Relaxed structures from a DFT study of Ti at the Σ5 (210)[001] symmetric tilt grain boundary in fcc Ir

They can include metastable forms and reference structures, such as a clean host or a free molecule. Learned potentials proposed many of the starting structures, and made any amorphous part.

A periodic cell (Ir149Ti), relaxed in r2SCAN with the first 25 atoms held:
150
Lattice="9.6125 4.2988 0 0 8.5976 0 0 0 26.6006" pbc="T T T"
Ir 0 0.479 1.174
Ir 1.923 4.778 1.174
Ir 5.767 4.778 1.174
Ir 3.845 9.077 1.174
Ir 7.69 9.077 1.174
Ir 0 3.017 1.84
Ir 3.845 3.017 1.84
Ir 1.923 7.316 1.84
Ir 5.767 7.316 1.84
Ir 7.69 11.615 1.84
Ir 0 2.996 24.702
Ir 3.845 2.996 24.702
Ir 1.923 7.295 24.702
Ir 5.767 7.295 24.702
Ir 7.69 11.594 24.702
Ir 0 0.45 25.368
Ir 1.923 4.749 25.368
Ir 5.767 4.749 25.368
Ir 3.845 9.048 25.368
Ir 7.69 9.048 25.368
Ir 1.922 2.208 26.577
Ir 0 6.507 26.577
Ir 3.845 6.507 26.577
Ir 7.69 6.507 26.577
Ir 5.767 10.806 26.577
Ir 1.921 1.3 2.747
Ir 0 5.598 2.747
Ir 7.689 5.598 2.747
Ir 5.768 9.897 2.747
Ir 3.845 5.595 2.755
Ir 1.921 3.857 3.643
Ir 5.768 3.857 3.643
Ir -0.001 8.157 3.642
Ir 3.845 8.156 3.644
Ir 7.69 8.156 3.642
Ir 3.845 2.154 4.448
Ir 1.921 6.456 4.451
Ir 5.768 6.456 4.451
Ir 9.611 6.455 4.45
Ir 7.69 10.753 4.45
Ir -0.001 4.731 5.325
Ir 3.844 4.729 5.327
Ir 7.689 4.731 5.325
Ir 1.921 9.03 5.326
Ir 5.767 9.03 5.327
Ir 1.918 3.015 6.228
Ir 5.771 3.015 6.229
Ir 3.844 7.316 6.23
Ir 7.69 7.313 6.225
Ir 9.611 11.613 6.225
Ir 0.001 1.305 7.005
Ir 1.921 5.606 7.005
Ir 5.767 5.606 7.005
Ir 3.844 9.909 7.01
Ir 7.688 9.903 7.005
Ir 0.003 3.885 7.915
Ir 3.845 3.895 7.894
Ir 7.686 3.884 7.915
Ir 1.923 8.186 7.915
Ir 5.766 8.186 7.915
Ir 1.925 2.164 8.786
Ir 0.002 6.462 8.777
Ir 3.844 6.46 8.789
Ir 7.686 6.462 8.777
Ir 5.763 10.762 8.786
Ir 1.924 4.759 9.595
Ir 5.764 4.759 9.595
Ir 9.596 4.753 9.577
Ir 3.844 9.07 9.602
Ir 7.704 9.052 9.577
Ir 0 3.01 10.488
Ir 3.844 3.016 10.542
Ir 1.923 7.315 10.497
Ir 5.765 7.315 10.497
Ir 7.688 11.607 10.488
Ir 1.934 1.291 11.39
Ir 3.844 5.564 11.395
Ir 7.708 5.609 11.387
Ir 5.754 9.888 11.392
Ir 9.592 9.908 11.387
Ir 1.902 3.848 12.067
Ir 5.785 3.847 12.067
Ir 3.844 8.145 12.067
Ir 7.69 8.145 12.065
Ir 9.611 12.443 12.065
Ir 0.023 2.093 13.27
Ti 3.844 2.091 13.27
Ir 1.917 6.395 13.272
Ir 5.771 6.396 13.271
Ir 7.667 10.691 13.272
Ir 1.905 3.833 14.473
Ir 5.787 3.833 14.472
Ir 0 8.128 14.474
Ir 3.846 8.129 14.472
Ir 7.692 8.128 14.474
Ir 1.935 1.278 15.149
Ir 3.846 5.551 15.146
Ir 5.756 9.875 15.148
Ir 7.71 5.596 15.154
Ir 9.593 9.894 15.154
Ir 3.845 3.002 16
Ir 1.925 7.3 16.043
Ir 5.766 7.301 16.042
Ir 0.002 2.995 16.052
Ir 7.689 11.593 16.052
Ir 1.926 4.741 16.943
Ir 5.765 4.741 16.943
Ir 3.845 9.052 16.936
Ir 9.598 4.735 16.961
Ir 7.705 9.034 16.961
Ir 1.926 2.145 17.754
Ir 0.003 6.443 17.763
Ir 3.845 6.442 17.751
Ir 7.687 6.443 17.763
Ir 5.765 10.743 17.754
Ir 0.004 3.866 18.626
Ir 3.846 3.877 18.647
Ir 7.688 3.866 18.626
Ir 1.925 8.168 18.626
Ir 5.767 8.168 18.626
Ir 0.001 1.284 19.533
Ir 1.921 5.585 19.534
Ir 5.768 5.585 19.534
Ir 3.845 9.888 19.529
Ir 7.689 9.882 19.534
Ir 1.919 2.994 20.31
Ir 5.772 2.993 20.31
Ir 0 7.292 20.314
Ir 3.846 7.294 20.309
Ir 7.691 7.292 20.314
Ir 0 4.709 21.215
Ir 3.844 4.707 21.212
Ir 7.69 4.709 21.215
Ir 1.922 9.008 21.214
Ir 5.768 9.008 21.213
Ir -0.001 2.133 22.09
Ir 3.845 2.131 22.092
Ir 1.922 6.433 22.09
Ir 5.768 6.433 22.09
Ir 7.691 10.73 22.09
Ir 1.921 3.833 22.896
Ir 5.769 3.833 22.896
Ir 0 8.133 22.897
Ir 3.845 8.132 22.895
Ir 7.691 8.132 22.897
Ir 1.922 1.276 23.792
Ir 0 5.574 23.792
Ir 3.845 5.572 23.785
Ir 7.689 5.574 23.791
Ir 5.768 9.874 23.791

A slab (Ir149Ti), relaxed in r2SCAN with the first 25 atoms held:
150
Lattice="9.6125 4.2988 0 0 8.5976 0 0 0 38" pbc="T T F"
Ir 3.841 2.992 17.566
Ir 1.919 7.29 17.566
Ir 5.764 7.291 17.566
Ir 9.609 7.291 17.566
Ir 7.686 11.589 17.566
Ir 1.919 4.738 18.228
Ir 5.764 4.738 18.228
Ir 9.609 4.738 18.228
Ir 3.841 9.037 18.228
Ir 7.686 9.037 18.228
Ir 1.919 2.225 19.44
Ir 3.841 6.523 19.44
Ir 7.686 6.523 19.44
Ir 5.764 10.822 19.44
Ir 9.609 10.822 19.44
Ir 1.919 4.814 20.633
Ir 5.764 4.814 20.633
Ir 9.609 4.814 20.633
Ir 3.841 9.113 20.633
Ir 7.686 9.113 20.633
Ir 3.841 3.043 21.301
Ir 1.919 7.341 21.301
Ir 5.764 7.341 21.301
Ir 9.609 7.341 21.301
Ir 7.686 11.64 21.301
Ir 3.843 2.16 6.51
Ir 1.928 6.435 6.502
Ir 5.759 6.435 6.502
Ir 9.608 6.391 6.503
Ir 7.689 10.691 6.503
Ir 1.909 3.84 7.225
Ir 5.774 3.84 7.225
Ir 7.712 8.116 7.233
Ir 3.841 8.153 7.24
Ir 9.584 12.413 7.232
Ir 1.927 1.235 8.001
Ir 7.686 5.533 8.004
Ir 3.842 5.554 8.036
Ir 5.756 9.833 8.003
Ir 9.611 9.832 8.003
Ti 3.842 3.009 8.845
Ir 0.015 3.014 8.923
Ir 1.918 7.311 8.929
Ir 5.766 7.311 8.929
Ir 7.669 11.611 8.923
Ir 1.932 4.718 9.786
Ir 5.75 4.719 9.786
Ir 9.606 4.736 9.8
Ir 3.841 9.044 9.786
Ir 7.69 9.036 9.8
Ir 1.93 2.133 10.599
Ir 3.842 6.402 10.621
Ir 7.705 6.451 10.62
Ir 5.753 10.731 10.6
Ir 9.591 10.751 10.621
Ir 3.841 3.848 11.483
Ir 7.684 3.849 11.483
Ir 1.919 8.149 11.489
Ir 5.764 8.15 11.489
Ir 9.611 8.148 11.482
Ir 1.914 5.561 12.358
Ir 5.766 5.561 12.358
Ir 9.596 5.558 12.379
Ir 3.84 9.874 12.356
Ir 7.697 9.856 12.38
Ir 1.917 2.977 13.165
Ir 5.766 2.977 13.166
Ir 3.841 7.279 13.168
Ir 7.684 7.278 13.18
Ir 9.61 11.577 13.18
Ir 3.841 4.705 14.091
Ir 7.685 4.701 14.079
Ir 1.92 9.004 14.082
Ir 5.762 9.004 14.082
Ir 9.609 9 14.079
Ir 3.841 2.124 14.936
Ir 1.918 6.42 14.937
Ir 5.765 6.421 14.938
Ir 9.608 6.419 14.942
Ir 7.686 10.718 14.943
Ir 1.914 3.823 15.751
Ir 5.768 3.823 15.751
Ir 3.841 8.121 15.752
Ir 7.685 8.12 15.755
Ir 9.61 12.418 15.755
Ir 3.841 5.568 16.644
Ir 1.918 1.276 16.655
Ir 7.685 5.572 16.656
Ir 5.763 9.873 16.655
Ir 9.609 9.87 16.656
Ir 1.919 1.322 22.217
Ir 3.841 5.621 22.216
Ir 7.686 5.621 22.217
Ir 5.763 9.92 22.217
Ir 9.608 9.92 22.217
Ir 1.92 3.884 23.098
Ir 5.765 3.884 23.098
Ir 3.842 8.182 23.098
Ir 7.688 8.183 23.098
Ir 9.609 12.482 23.098
Ir 3.841 2.182 23.914
Ir 1.919 6.48 23.914
Ir 5.764 6.48 23.914
Ir 9.609 6.48 23.914
Ir 7.686 10.779 23.914
Ir 3.842 4.752 24.798
Ir 7.687 4.752 24.798
Ir 1.92 9.051 24.798
Ir 5.765 9.051 24.798
Ir 9.61 9.051 24.798
Ir 1.919 3.038 25.673
Ir 5.764 3.038 25.672
Ir 3.841 7.336 25.673
Ir 7.686 7.336 25.672
Ir 9.609 11.635 25.673
Ir 1.92 5.629 26.498
Ir 5.765 5.63 26.498
Ir 9.61 5.63 26.498
Ir 3.842 9.928 26.498
Ir 7.687 9.928 26.498
Ir 3.842 3.906 27.381
Ir 7.687 3.906 27.381
Ir 1.919 8.205 27.381
Ir 5.764 8.205 27.381
Ir 9.609 8.205 27.381
Ir 1.921 2.207 28.215
Ir 3.843 6.506 28.215
Ir 7.688 6.506 28.215
Ir 5.766 10.805 28.215
Ir 9.611 10.805 28.215
Ir 1.919 4.79 29.068
Ir 5.764 4.79 29.068
Ir 9.609 4.79 29.068
Ir 3.842 9.089 29.068
Ir 7.687 9.089 29.068
Ir -0.001 3.008 30.011
Ir 3.844 3.008 30.011
Ir 1.922 7.307 30.011
Ir 5.767 7.307 30.011
Ir 7.689 11.606 30.011
Ir 1.921 1.306 30.764
Ir 3.843 5.605 30.764
Ir 7.688 5.605 30.764
Ir 5.766 9.904 30.764
Ir 9.611 9.904 30.764
Ir 1.922 3.89 31.499
Ir 5.767 3.89 31.499
Ir 0 8.189 31.5
Ir 3.845 8.189 31.499
Ir 7.69 8.189 31.499

A slab (Ir149Ti), relaxed in r2SCAN with the first 25 atoms held:
150
Lattice="9.6125 4.2988 0 0 8.5976 0 0 0 38" pbc="T T F"
Ir 3.841 2.992 17.566
Ir 1.919 7.29 17.566
Ir 5.764 7.291 17.566
Ir 9.609 7.291 17.566
Ir 7.686 11.589 17.566
Ir 1.919 4.738 18.228
Ir 5.764 4.738 18.228
Ir 9.609 4.738 18.228
Ir 3.841 9.037 18.228
Ir 7.686 9.037 18.228
Ir 1.919 2.225 19.44
Ir 3.841 6.523 19.44
Ir 7.686 6.523 19.44
Ir 5.764 10.822 19.44
Ir 9.609 10.822 19.44
Ir 1.919 4.814 20.633
Ir 5.764 4.814 20.633
Ir 9.609 4.814 20.633
Ir 3.841 9.113 20.633
Ir 7.686 9.113 20.633
Ir 3.841 3.043 21.301
Ir 1.919 7.341 21.301
Ir 5.764 7.341 21.301
Ir 9.609 7.341 21.301
Ir 7.686 11.64 21.301
Ir 0.002 2.107 6.498
Ir 3.847 2.107 6.498
Ir 1.924 6.406 6.498
Ir 5.769 6.406 6.498
Ir 7.692 10.704 6.499
Ir 1.923 3.815 7.243
Ir 5.768 3.815 7.243
Ir 0 8.114 7.243
Ir 3.845 8.114 7.243
Ir 7.69 8.114 7.243
Ir 1.923 1.217 7.985
Ir 0.001 5.516 7.985
Ir 3.846 5.516 7.985
Ir 7.691 5.516 7.985
Ir 5.768 9.815 7.985
Ir 0 3.001 8.926
Ir 3.845 3.001 8.926
Ir 1.923 7.3 8.926
Ir 5.768 7.3 8.926
Ir 7.69 11.598 8.926
Ir 0 0.422 9.799
Ir 1.922 4.721 9.799
Ir 5.767 4.721 9.799
Ir 3.845 9.019 9.799
Ir 7.69 9.019 9.799
Ir 1.922 2.117 10.611
Ir 0 6.416 10.611
Ir 3.845 6.416 10.611
Ir 7.689 6.416 10.611
Ir 5.767 10.715 10.611
Ir 3.844 3.84 11.49
Ir 7.689 3.84 11.49
Ir 1.921 8.139 11.49
Ir 5.766 8.139 11.49
Ir 9.611 8.139 11.49
Ir 1.92 5.555 12.368
Ir 5.765 5.555 12.368
Ir 9.61 5.555 12.368
Ir 3.843 9.854 12.368
Ir 7.688 9.854 12.368
Ir 1.921 2.969 13.17
Ir 5.766 2.969 13.17
Ir 3.844 7.268 13.17
Ir 7.689 7.268 13.17
Ir 9.611 11.566 13.17
Ir 3.843 4.695 14.085
Ir 7.688 4.695 14.085
Ir 1.92 8.994 14.085
Ir 5.765 8.994 14.085
Ir 9.61 8.994 14.085
Ir 3.843 2.115 14.941
Ir 1.92 6.414 14.941
Ir 5.765 6.414 14.941
Ir 9.61 6.414 14.941
Ir 7.688 10.713 14.941
Ir 1.92 3.816 15.751
Ir 5.765 3.816 15.752
Ir 3.842 8.115 15.751
Ir 7.687 8.115 15.752
Ir 9.61 12.414 15.751
Ir 1.919 1.271 16.656
Ir 3.841 5.57 16.656
Ir 7.686 5.57 16.656
Ir 5.763 9.868 16.656
Ir 9.609 9.868 16.656
Ir 1.919 1.325 22.218
Ir 3.842 5.623 22.218
Ir 7.686 5.625 22.213
Ir 5.764 9.924 22.213
Ir 9.608 9.922 22.218
Ir 1.92 3.885 23.093
Ir 5.767 3.887 23.094
Ir 3.842 8.187 23.097
Ir 7.685 8.186 23.095
Ir 9.61 12.486 23.097
Ir 3.843 2.187 23.915
Ir 1.919 6.485 23.916
Ir 5.762 6.485 23.911
Ir 9.607 6.486 23.914
Ir 7.687 10.784 23.911
Ir 3.848 4.757 24.8
Ir 7.687 4.759 24.792
Ir 1.919 9.058 24.801
Ir 5.764 9.057 24.792
Ir 9.603 9.056 24.8
Ir 1.918 3.049 25.675
Ir 5.76 3.043 25.665
Ir 3.844 7.344 25.674
Ir 7.689 7.342 25.665
Ir 9.606 11.643 25.674
Ir 0 1.34 26.5
Ir 1.919 5.649 26.46
Ir 5.761 5.632 26.502
Ir 3.839 9.937 26.5
Ir 7.69 9.93 26.502
Ir 0.006 3.916 27.385
Ir 3.833 3.915 27.385
Ir 7.686 3.916 27.366
Ir 1.919 8.206 27.399
Ir 5.765 8.214 27.365
Ir 1.92 2.216 28.227
Ir 0.001 6.498 28.215
Ir 3.838 6.498 28.215
Ir 7.672 6.503 28.194
Ir 5.78 10.802 28.194
Ir 1.919 4.774 29.131
Ir 5.761 4.786 29.066
Ir 9.594 4.801 29.068
Ir 3.857 9.099 29.068
Ir 7.689 9.084 29.066
Ir 1.922 7.259 30.05
Ir 5.789 7.35 29.967
Ir 7.663 11.65 29.967
Ir 0.054 3.017 30.073
Ir 3.789 3.017 30.072
Ir 1.921 1.261 30.727
Ir 3.863 5.607 30.775
Ir 7.687 5.627 30.764
Ir 5.764 9.925 30.765
Ir 9.589 9.907 30.775
Ir 5.758 3.893 31.494
Ti 1.919 3.966 31.531
Ir 3.873 8.183 31.494
Ir 7.697 8.192 31.494
Ir 9.583 12.483 31.493

A slab (Ir149Ti), relaxed in r2SCAN with the first 25 atoms held:
150
Lattice="9.6125 4.2988 0 0 8.5976 0 0 0 38" pbc="T T F"
Ir 3.841 2.992 17.566
Ir 1.919 7.29 17.566
Ir 5.764 7.291 17.566
Ir 9.609 7.291 17.566
Ir 7.686 11.589 17.566
Ir 1.919 4.738 18.228
Ir 5.764 4.738 18.228
Ir 9.609 4.738 18.228
Ir 3.841 9.037 18.228
Ir 7.686 9.037 18.228
Ir 1.919 2.225 19.44
Ir 3.841 6.523 19.44
Ir 7.686 6.523 19.44
Ir 5.764 10.822 19.44
Ir 9.609 10.822 19.44
Ir 1.919 4.814 20.633
Ir 5.764 4.814 20.633
Ir 9.609 4.814 20.633
Ir 3.841 9.113 20.633
Ir 7.686 9.113 20.633
Ir 3.841 3.043 21.301
Ir 1.919 7.341 21.301
Ir 5.764 7.341 21.301
Ir 9.609 7.341 21.301
Ir 7.686 11.64 21.301
Ir 0 2.113 6.498
Ir 3.845 2.113 6.497
Ir 1.922 6.412 6.498
Ir 5.767 6.412 6.498
Ir 7.69 10.711 6.498
Ir 1.921 3.821 7.242
Ir 5.766 3.821 7.242
Ir 3.843 8.12 7.242
Ir 7.688 8.12 7.242
Ir 9.611 12.419 7.242
Ir 1.921 1.223 7.984
Ir 3.844 5.522 7.984
Ir 7.689 5.522 7.984
Ir 5.766 9.821 7.984
Ir 9.611 9.821 7.984
Ir 3.843 3.007 8.925
Ir 1.921 7.305 8.925
Ir 5.766 7.306 8.925
Ir 9.611 7.306 8.925
Ir 7.688 11.604 8.925
Ir 1.921 4.726 9.799
Ir 5.766 4.726 9.799
Ir 9.611 4.726 9.799
Ir 3.843 9.025 9.799
Ir 7.688 9.025 9.799
Ir 1.92 2.122 10.61
Ir 3.843 6.421 10.61
Ir 7.688 6.421 10.61
Ir 5.765 10.72 10.61
Ir 9.61 10.72 10.61
Ir 3.842 3.845 11.49
Ir 7.687 3.845 11.489
Ir 1.92 8.144 11.489
Ir 5.765 8.144 11.489
Ir 9.61 8.144 11.489
Ir 1.919 5.559 12.367
Ir 5.764 5.559 12.367
Ir 9.609 5.559 12.367
Ir 3.841 9.858 12.367
Ir 7.686 9.858 12.367
Ir 1.92 2.973 13.169
Ir 5.765 2.972 13.169
Ir 3.842 7.271 13.169
Ir 7.687 7.271 13.17
Ir 9.61 11.57 13.17
Ir 3.842 4.698 14.084
Ir 7.687 4.698 14.084
Ir 1.919 8.997 14.084
Ir 5.764 8.997 14.084
Ir 9.61 8.997 14.084
Ir 3.842 2.118 14.94
Ir 1.92 6.416 14.94
Ir 5.765 6.416 14.94
Ir 9.61 6.417 14.94
Ir 7.687 10.715 14.94
Ir 1.92 3.818 15.751
Ir 5.764 3.818 15.751
Ir 3.842 8.116 15.751
Ir 7.687 8.117 15.751
Ir 9.609 12.416 15.751
Ir 1.919 1.272 16.656
Ir 3.841 5.571 16.656
Ir 7.686 5.571 16.656
Ir 5.763 9.87 16.656
Ir 9.608 9.87 16.656
Ir 1.918 1.323 22.217
Ir 3.841 5.622 22.218
Ir 7.685 5.622 22.218
Ir 5.764 9.921 22.217
Ir 9.61 9.92 22.217
Ir 1.915 3.884 23.097
Ir 5.769 3.884 23.097
Ir 3.842 8.185 23.098
Ir 7.687 8.184 23.096
Ir 9.609 12.483 23.096
Ir 3.841 2.187 23.914
Ir 1.916 6.483 23.917
Ir 5.766 6.483 23.917
Ir 9.607 6.48 23.912
Ir 7.687 10.778 23.913
Ir 3.842 4.763 24.773
Ir 7.686 4.751 24.804
Ir 9.61 9.05 24.803
Ir 1.92 9.053 24.801
Ir 5.764 9.053 24.801
Ir 1.923 3.039 25.677
Ir 5.76 3.04 25.676
Ir 3.841 7.334 25.677
Ir 7.687 7.338 25.673
Ir 9.609 11.637 25.673
Ir 1.92 5.628 26.503
Ir 5.765 5.627 26.503
Ir 9.599 5.623 26.487
Ir 3.842 9.929 26.501
Ir 7.698 9.922 26.487
Ir 0.004 3.907 27.385
Ir 3.842 3.902 27.392
Ir 7.68 3.907 27.384
Ir 1.924 8.2 27.386
Ir 5.761 8.2 27.386
Ir 1.932 2.201 28.215
Ir 3.843 6.48 28.221
Ir 7.702 6.516 28.214
Ir 5.753 10.8 28.214
Ir 9.596 10.815 28.214
Ir 0.001 0.489 29.061
Ir 1.93 4.776 29.084
Ir 5.754 4.775 29.084
Ir 3.842 9.112 29.077
Ir 7.683 9.087 29.061
Ir 0.041 3.003 30.031
Ti 3.843 3.026 30.014
Ir 1.916 7.307 30.012
Ir 5.771 7.309 30.01
Ir 7.646 11.601 30.031
Ir 7.706 5.603 30.75
Ir 9.592 9.901 30.75
Ir 1.908 1.305 30.769
Ir 3.844 5.657 30.788
Ir 5.777 9.904 30.769
Ir 2.029 3.854 31.498
Ir 5.66 3.856 31.498
Ir 3.844 8.247 31.493
Ir 7.715 8.15 31.481
Ir 9.585 12.449 31.481
